Relaxed structures: amorphous Hf32La30Si22Al16 oxide

A learned potential made each cell by melting and quenching, and DFT then relaxed it at 0 K.

A cell of the glass, with its volume free (Al6Hf11La10O62Si8), relaxed in r2SCAN+rVV10:
97
Lattice="10.8215 0 0 0 10.8215 0 0 0 10.8215" pbc="T T T"
O 4.052 0.355 0.182
Hf 2.325 7.048 0.247
O 1.793 3.526 0.343
Hf 3.998 4.106 0.287
Si 2.636 10.467 0.519
O 9.787 10.742 0.616
O 6.562 1.119 0.72
O 0.6 6.355 0.701
Si 5.519 10.703 0.674
Hf 7.602 5.132 1.005
O 2.626 8.929 1
O 1.723 0.587 1.477
O 8.795 6.812 1.481
Hf 8.441 1.475 1.582
O 3.505 5.962 1.569
O 3.838 2.997 1.911
O 8.565 3.588 1.935
O 5.247 9.784 1.939
Hf 1.759 2.652 2.139
La 7.079 8.272 2.312
O 10.451 1.862 2.432
O 6.452 5.743 2.522
Hf 0.008 10.539 2.513
La 10.518 6.34 3.021
O 8.838 10.626 2.996
O 0.612 4.061 3.116
O 10.769 8.665 3.105
O 7.101 1.604 3.223
Si 3.54 6.451 3.157
Al 9.748 3.338 3.338
O 4.658 7.656 3.295
O 2.053 6.846 3.62
O 3.758 0.347 3.673
Al 4.495 9.564 3.674
La 5.08 2.415 3.877
O 2.525 2.593 4.107
O 4.097 5.24 4.136
O 9.236 4.81 4.242
O 6.193 9.74 4.206
O 1.12 10.802 4.207
O 7.421 7.402 4.373
Hf 6.052 5.899 4.474
O 9.102 2.332 4.722
Hf 8.056 0.535 4.754
Al 2.499 0.958 4.879
O 6.596 4.169 5.191
La 1.156 8.639 5.186
O 3.474 8.936 5.178
La 1.632 4.265 5.529
Al 6.629 8.612 5.493
O 0.293 6.281 5.653
O 8.065 9.532 5.823
Hf 8.516 3.934 5.939
O 6.544 1.237 5.951
O 3.938 1.074 6.099
O 5.646 7.193 6.157
O 1.515 1.658 6.301
O 9.645 0.469 6.395
Si 5.334 0.465 6.707
O 8.642 5.926 6.692
O 5.553 9.67 6.71
O 10.387 3.49 6.811
Al 10.718 1.743 6.937
Si 10.139 6.55 6.933
Hf 4.032 8.228 6.998
O 10.167 8.184 7.039
O 2.95 6.514 7.174
O 2.194 9.414 7.511
Hf 8.902 9.763 7.579
O 7.71 3.633 7.806
O 2.259 4.04 7.874
O 4.829 4.8 7.866
Si 3.322 5.254 8.162
O 5.175 0.828 8.263
La 6.819 5.704 8.342
La 2.898 1.648 8.374
O 10.651 6.004 8.375
O 7.672 8.332 8.624
O 0.131 1.645 8.735
O 8.288 0.339 8.849
O 4.98 8 8.843
Si 1.294 9.419 8.857
O 10.542 9.879 8.936
La 6.694 2.226 9.302
La 10.649 3.925 9.499
O 1.345 7.99 9.572
Si 6.349 8.352 9.641
O 4.225 2.807 9.727
Al 9.769 0.702 9.796
O 3.175 5.676 9.773
O 1.992 10.551 9.826
O 8.709 5.27 10.087
La 9.726 7.392 10.194
O 6.282 9.739 10.433
O 9.004 2.214 10.527
O 6.72 7.159 10.681
O 6.057 4.348 10.791

A cell of the glass, with its volume free (Al5Hf12La11O64Si8), relaxed in r2SCAN+rVV10:
100
Lattice="11.0447 0 0 0 11.0447 0 0 0 11.0447" pbc="T T T"
O 5.229 0.083 0.036
La 10.368 0.05 0.199
La 4.538 3.932 0.161
Hf 4.807 7.564 0.243
O 0.118 2.304 0.25
O 8.683 7.419 0.612
O 7.817 10.413 0.593
O 7.047 2.078 0.654
O 10.049 5.388 0.741
O 6.881 4.872 0.967
Al 10.372 7.261 1.143
O 1.712 4.563 1.163
O 3.443 8.698 1.252
O 1.804 0.241 1.438
Hf 1.713 2.393 1.462
O 6.351 7.795 1.624
O 10.228 9.099 1.593
Hf 6.238 0.439 1.714
O 4.483 6.011 1.659
La 8.759 3.346 1.915
Hf 8.073 8.93 1.922
Al 2.849 10.079 2.237
O 9.445 1.062 2.266
O 3.632 2.946 2.305
Hf 6.297 5.955 2.62
La 2.461 6.672 2.597
O 0.217 7.037 2.66
O 4.292 11.013 2.784
O 6.857 10.094 3.029
O 6.546 1.999 3.069
O 0.436 2.404 3.278
O 7.925 4.889 3.355
O 2.005 9.107 3.507
Si 10.385 1.181 3.584
Si 4.031 3.598 3.717
Hf 10.849 8.819 3.712
O 5.299 4.572 3.765
O 8.868 8.486 3.788
O 10.932 10.793 4.01
O 2.711 4.467 4.183
O 6.491 6.811 4.419
Al 4.478 10.771 4.525
Si 6.103 1.978 4.6
O 9.559 1.897 4.827
O 4.479 2.438 4.802
O 4.468 9.075 4.923
O 2.741 6.873 5.126
O 5.973 0.454 5.172
La 6.979 8.932 5.238
Hf 7.429 5.156 5.317
O 2.954 0.055 5.369
O 0.398 8.181 5.526
O 6.962 2.924 5.583
Hf 10.829 3.342 5.598
O 9.361 4.786 5.645
Si 2.441 5.342 5.558
Hf 2.445 8.904 5.607
O 0.874 5.101 5.904
O 1.301 2.061 6.142
O 7.989 6.96 6.426
Si 2.04 0.688 6.563
O 3.276 4.778 6.786
O 1.059 10.415 6.779
O 6.302 4.928 7.046
La 10.263 6.595 7.022
La 8.379 1.478 7.069
O 8.994 10.336 7.083
O 10.206 2.971 7.398
O 3.379 9.201 7.409
La 4.916 2.848 7.526
O 6.151 8.632 7.626
Al 10.612 10.193 7.79
O 6.133 0.863 7.947
O 2.844 1.115 7.929
Hf 6.745 6.561 8.013
O 4.506 6.817 7.985
Si 4.571 8.427 8.1
O 1.569 7.264 8.381
Hf 2.866 5.648 8.672
O 10.509 8.627 8.699
O 8.592 6.053 8.771
O 10.896 0.434 8.967
La 0.923 2.533 8.954
O 3.611 3.862 9.12
O 0.995 4.844 9.36
La 6.819 10.405 9.391
O 8.282 1.292 9.516
O 6.26 3.241 9.49
Si 0.816 8.141 9.53
O 4.639 8.927 9.667
O 6.392 6.719 10.058
La 3.141 10.959 10.107
Si 7.538 2.556 10.211
O 1.411 9.456 10.195
O 3.529 6.247 10.436
O 8.673 3.689 10.479
Hf 8.173 5.709 10.686
O 0.521 7.102 10.819
O 2.818 2.136 10.851
Al 0.596 5.21 11.02

A cell of the glass, with its volume free (Al6Hf11La12O65Si8), relaxed in r2SCAN+rVV10:
102
Lattice="11.3684 0 0 0 11.3684 0 0 0 11.3684" pbc="T T T"
La 7.543 0.865 0.111
O 7.065 5.18 0.074
O 11.177 5.046 0.224
Si 8.003 4.009 0.723
O 0.064 7.43 0.943
O 2.053 9.594 1.025
La 4.734 6.195 1.116
O 4.165 4.036 1.171
O 6.193 8.546 1.182
O 2.321 6.095 1.333
La 11.087 0.001 1.429
O 7.115 2.845 1.392
La 1.755 3.742 1.389
O 8.567 7.208 1.553
La 4.477 10.219 1.701
O 9.015 4.443 1.91
Hf 10.209 6.084 1.886
O 9.2 0.919 2.045
O 6.406 0.142 2.142
Si 7.27 7.899 2.183
O 0.857 1.745 2.432
La 5.152 2.567 2.613
La 1.556 7.906 2.709
O 3.886 8.134 2.807
O 0.228 5.114 3.117
O 7.994 9.126 3.13
O 3.748 0.809 3.163
O 6.394 6.958 3.228
O 10.971 9.655 3.19
O 2.745 3.34 3.429
Al 7 10.624 3.5
Al 2.135 1.492 3.612
La 9.126 2.506 3.637
O 10.139 7.045 3.794
Al 9.628 8.702 3.773
O 1.719 11.038 4.059
O 5.504 9.928 4.166
O 6.949 2.495 4.372
O 8.015 0.037 4.64
Hf 5.037 7.949 4.553
O 8.896 4.706 4.664
O 4.949 3.936 4.784
Hf 10.752 5.26 5.023
O 3.595 6.334 5.013
O 1.226 8.22 4.956
Hf 3.015 4.289 5.19
Hf 0.486 10.065 5.228
O 10.439 0.443 5.429
O 2.169 2.023 5.38
O 9.697 9.404 5.428
O 10.997 3.245 5.456
Si 5.987 2.918 5.584
Si 9.083 10.914 5.708
La 3.679 11.286 5.653
O 6.475 7.809 5.978
O 3.797 8.844 6.034
O 1.316 5.466 6.144
O 5.141 1.67 6.187
La 7.573 5.776 6.191
Hf 0.452 1.691 6.446
Hf 2.421 7.427 6.366
O 1.42 11.173 6.64
O 9.912 6.083 6.723
O 6.56 3.747 6.839
O 3.29 4.017 7.162
O 8.477 10.938 7.177
O 0.98 8.516 7.413
La 6.349 9.525 7.871
O 1.361 2.616 8.014
Hf 1.587 4.635 8.146
O 2.93 6.463 8.143
O 10.823 0.875 8.222
O 4.777 11.295 8.342
Al 9.882 5.634 8.405
La 4.84 2.71 8.464
O 8.159 5.561 8.732
O 5.149 7.91 8.741
O 10.8 4.196 8.838
Si 0.199 8.22 8.76
O 10.23 9.048 8.962
Hf 9.447 10.855 9.039
O 11.303 6.624 9.053
Si 4.234 6.678 9.174
O 5.197 5.346 9.285
Hf 0.95 1.303 9.527
O 7.57 10.538 9.573
O 2.998 1.213 9.712
O 6.576 3.042 9.686
Al 6.875 4.782 9.699
Si 4.122 0.015 9.827
O 1.271 8.403 10.048
O 1.958 4.719 10.06
O 3.4 9.956 10.192
Al 10.604 3.734 10.543
O 0.912 10.889 10.453
O 3.483 6.959 10.604
O 9.736 0.295 10.785
Si 1.932 9.705 10.803
O 8.956 3.361 10.93
O 0.351 2.433 10.977
Hf 1.358 6.454 10.998
O 5.09 0.34 11.069

A cell of the glass, with its volume free (Al6Hf12La10O64Si8), relaxed in r2SCAN+rVV10:
100
Lattice="11.1895 0 0 0 11.1895 0 0 0 11.1895" pbc="T T T"
Si 6.091 4.181 0.118
O 2.748 6.98 0.071
O 1.066 11.032 0.121
O 6.839 9.544 0.277
O 0.575 2.773 0.408
O 5.364 2.801 0.501
Al 10.033 2.988 0.612
O 9.793 4.71 0.616
O 10.969 8.486 0.772
La 4.898 7.67 0.932
O 2.436 4.592 1.005
O 8.194 7.06 0.981
O 2.96 1.999 1.13
La 0.608 6.299 1.065
Si 1.833 3.132 1.368
O 6.964 4.548 1.446
O 3.377 9.19 1.37
Al 8.479 5.428 1.506
O 6.811 0.562 1.731
Si 7.156 10.209 1.752
La 10.946 10.797 1.904
O 9.456 2.296 2.109
La 3.84 0.028 2.283
O 8.543 9.681 2.41
O 5.923 9.459 2.634
O 1.069 3.363 2.84
La 6.801 2.474 2.939
O 1.764 0.225 3.24
O 8.947 5.014 3.187
O 0.792 6.29 3.397
O 4.839 7.361 3.567
Hf 9.957 3.164 3.849
O 10.802 9.367 3.867
Si 5.779 8.611 4.027
O 5.224 1.226 4.062
O 3.593 5.173 4.117
Al 0.145 7.699 4.32
Hf 1.743 4.6 4.372
O 7.232 7.99 4.402
Hf 8.869 9.305 4.519
O 6.183 5.382 4.592
O 10.675 1.419 4.653
O 8.304 2.709 4.692
Hf 8.111 6.022 4.729
Si 4.755 6.103 4.684
O 9.655 7.347 4.758
O 7.698 10.945 4.794
Hf 1.402 1.067 4.951
O 2.418 2.783 5.136
O 11.056 4.205 5.236
O 5.133 9.495 5.166
O 1.369 7.82 5.509
Hf 5.797 0.178 5.614
O 4.364 6.804 6.118
O 8.51 5.198 6.336
O 1.353 10.934 6.349
O 3.975 0.516 6.535
O 1.92 5.12 6.51
La 9.127 1.158 6.576
O 8.661 9.334 6.611
Al 0.381 4.243 6.923
Hf 2.334 7.099 6.947
O 6.824 1.206 6.954
La 3.568 2.785 7.343
Al 2.791 10.61 7.261
O 3.341 8.918 7.434
O 0.817 2.688 7.528
O 6.961 7.378 7.64
O 5.543 3.719 7.674
Si 7.693 8.879 7.807
O 10.701 5.406 7.909
O 6.255 9.764 7.918
O 8.596 2.96 7.987
Hf 4.985 7.878 8.008
La 8.326 5.317 8.463
O 1.066 7.547 8.496
Hf 6.731 2.44 8.556
O 3.732 6.393 8.636
O 9.987 0.262 8.679
O 2.49 11.155 8.889
Si 0.136 6.356 9.075
O 5.077 1.366 9.228
O 8.374 8.841 9.253
La 0.803 1.449 9.515
O 7.49 0.589 9.682
O 3.146 3.159 9.806
O 1.083 5.348 9.93
O 4.819 8.752 9.853
Hf 5.791 10.636 9.917
Si 9.083 0.466 10.008
O 7.079 3.952 10.049
O 10.076 6.886 9.961
Hf 3.119 5.239 10.264
La 2.25 9.342 10.461
O 9.587 1.908 10.552
Al 4.118 1.901 10.767
O 5.064 5.413 11.007
Hf 9.14 8.458 11.082
O 4.375 0.116 11.171
O 9.343 10.544 11.165

A cell of the glass, with its volume free (Al5Hf12La11O64Si8), relaxed in r2SCAN+rVV10:
100
Lattice="11.0302 0 0 0 11.0302 0 0 0 11.0302" pbc="T T T"
O 10.889 1.075 0.211
O 7.608 5.469 0.238
La 10.67 8.655 0.328
O 6.277 9.384 0.269
O 8.417 0.118 0.363
La 2.214 0.497 0.533
Hf 6.348 0.41 0.843
O 4.425 1.239 0.996
O 10.107 5.501 1.04
O 3.871 8.525 1.113
O 2.225 2.786 1.198
Hf 4.18 3.411 1.24
Hf 9.297 1.703 1.322
Hf 1.092 4.478 1.349
O 3.002 5.191 1.441
O 7.269 2.034 1.651
Si 6.907 5.726 1.711
Al 5.48 8.751 1.874
O 5.827 4.569 1.955
O 1.115 9.428 2.047
O 6.367 7.194 2.092
O 10.675 3.126 2.159
O 9.559 7.854 2.209
O 5.854 10.402 2.479
Al 9.777 6.135 2.726
La 2.738 7.295 2.728
O 8.108 5.345 2.803
O 0.55 5.731 3.034
O 1.127 0.757 3.091
O 4.504 2.728 3.146
O 9.211 1.359 3.455
Si 0.871 10.215 3.455
La 7.218 3.17 3.615
O 4.612 8.524 3.652
Al 9.305 8.501 3.813
La 4.319 0.155 3.93
Hf 0.171 2.371 3.956
O 4.082 5.727 4.085
O 10.445 9.85 4.118
O 1.843 3.523 4.292
O 7.852 9.321 4.27
O 9.473 6.822 4.47
O 2.108 9.901 4.466
O 6.468 0.883 4.717
Hf 3.914 3.821 4.683
La 5.789 7.078 4.838
Hf 8.37 0.123 4.947
O 10.34 4.03 4.921
O 1.596 7.323 4.958
Hf 0.996 5.381 5.062
O 5.868 3.688 5.348
O 3.985 1.913 5.647
O 10.864 1.557 5.763
Al 9.25 6.042 6.053
O 8.121 1.82 6.223
Hf 2.248 8.785 6.201
O 2.716 4.924 6.268
O 3.909 10.138 6.375
Hf 5.929 2.021 6.549
O 10.9 5.989 6.601
O 3.686 7.467 6.637
O 6.189 8.782 6.623
O 8.476 4.613 6.695
O 8.639 10.002 6.715
Hf 9.736 2.988 6.756
O 8.16 7.214 6.792
O 5.257 5.57 6.999
La 2.169 1.657 7.192
Si 3.699 5.92 7.193
Si 7.763 8.72 7.168
Si 5.181 9.912 7.342
O 1.313 10.438 7.31
O 6.181 0.149 7.397
O 0.481 3.426 7.827
O 1.341 8.11 8.002
O 4.393 2.049 8.151
O 6.65 3.003 8.309
O 9.624 1.926 8.519
La 6.925 5.392 8.627
Si 0.851 9.585 8.624
O 3.065 5.805 8.668
La 0.654 5.783 8.766
O 7.613 8.823 8.798
O 4.833 9.395 8.838
La 8.313 0.207 8.953
O 10.347 9.644 9.117
Si 5.471 2.396 9.319
O 1.777 1.496 9.43
O 9.352 5.454 9.449
Hf 0.094 2.467 9.737
O 5.632 6.968 9.769
Al 6.166 8.596 9.776
O 6.187 1.075 9.949
O 1.732 9.715 10.003
La 3.274 7.719 10.072
O 5.015 3.494 10.401
O 0.715 4.199 10.462
O 9.185 3.239 10.943
Si 9.128 4.879 10.941
O 1.146 7.04 10.933

A cell of the glass, with its volume free (Al7Hf11La11O65Si8), relaxed in r2SCAN+rVV10:
102
Lattice="11.1266 0 0 0 11.1266 0 0 0 11.1266" pbc="T T T"
O 4.409 3.504 0.277
O 1.483 10.539 0.26
O 10.916 2.371 0.568
Hf 8.189 6.198 0.637
O 4.087 0.015 0.762
O 8.532 4.121 0.908
O 2.885 7.849 0.934
O 6.043 5.649 1.095
O 9.978 9.971 1.089
O 7.363 7.997 1.19
La 5.132 8.9 1.221
Si 2.587 11.081 1.331
La 0.721 8.573 1.459
O 2.224 1.479 1.709
O 8.512 0.875 1.94
O 1.554 3.858 1.866
O 9.757 7.112 1.97
Al 0.624 2.172 2.101
Si 9.662 10.916 2.345
La 4.256 2.787 2.448
O 2.479 10.153 2.679
Al 5.963 5.864 2.826
O 11.01 0.502 2.885
O 6.48 9.976 2.882
O 7.727 5.816 2.989
O 6.39 2.14 3.111
La 8.627 3.533 3.119
Hf 7.733 8.299 3.245
O 5.627 7.517 3.28
Si 10.255 6.663 3.451
Al 1.206 4.246 3.558
O 4.903 4.767 3.638
O 0.53 7.567 3.584
O 8.985 10.048 3.556
Hf 7.234 0.492 3.74
O 0.067 2.757 3.713
O 10.68 5.139 3.662
O 2.224 5.751 4.129
O 2.625 3.341 4.318
O 9.286 7.346 4.516
Al 2.557 10.228 4.461
O 8.769 1.599 4.595
Si 1.664 7.161 4.701
O 2.602 8.464 4.817
Al 3.667 4.726 4.916
Hf 10.677 1.114 5.016
O 4.212 10.53 4.995
O 1.446 0.258 5.182
O 7.255 8.397 5.195
La 5.049 8.015 5.592
O 6.581 0.376 5.671
O 0.765 6.934 6.026
O 3.862 6.122 6.08
Al 8.447 7.329 6.126
Si 5.137 11.052 6.244
O 4.097 3.708 6.344
O 10.716 2.621 6.439
O 9.914 11.039 6.545
O 9.038 5.602 6.604
La 2.219 2.15 6.707
O 6.764 3.444 6.766
O 4.425 1.199 6.942
O 1.529 4.485 7.027
O 6.866 6.866 7.119
O 9.239 8.446 7.256
O 5.243 9.834 7.336
Hf 10.654 4.423 7.428
La 8.128 1.662 7.478
Si 0.959 7.486 7.529
Al 5.161 2.917 7.618
O 0.921 9.065 7.653
Si 9.486 9.975 7.709
Hf 7.373 5.018 7.828
Hf 3.302 5.077 7.787
O 2.382 6.973 8.122
O 10.93 6.556 8.342
O 8.003 10.449 8.29
O 8.935 3.907 8.504
O 5.341 4.732 8.452
O 3.436 3.066 8.599
O 2.006 0.81 8.819
O 6.097 1.866 8.768
La 6.884 8.309 8.996
O 10.329 10.278 9.11
O 0.225 3.719 9.237
Hf 1.243 10.252 9.311
La 4.576 0.291 9.409
O 3.067 9.365 9.498
O 8.836 1.74 9.829
O 7.229 5.708 9.889
Si 10.424 6.969 9.884
O 3.138 5.389 9.955
Hf 2.936 7.478 10.13
O 9.045 7.786 10.137
O 4.943 7.266 10.184
O 0.672 7.776 10.345
O 6.189 10.005 10.437
Hf 9.698 3.394 10.481
Hf 5.193 5.146 10.485
La 2.078 3.23 10.609
O 10.077 5.613 10.707
La 8.413 10.897 10.702
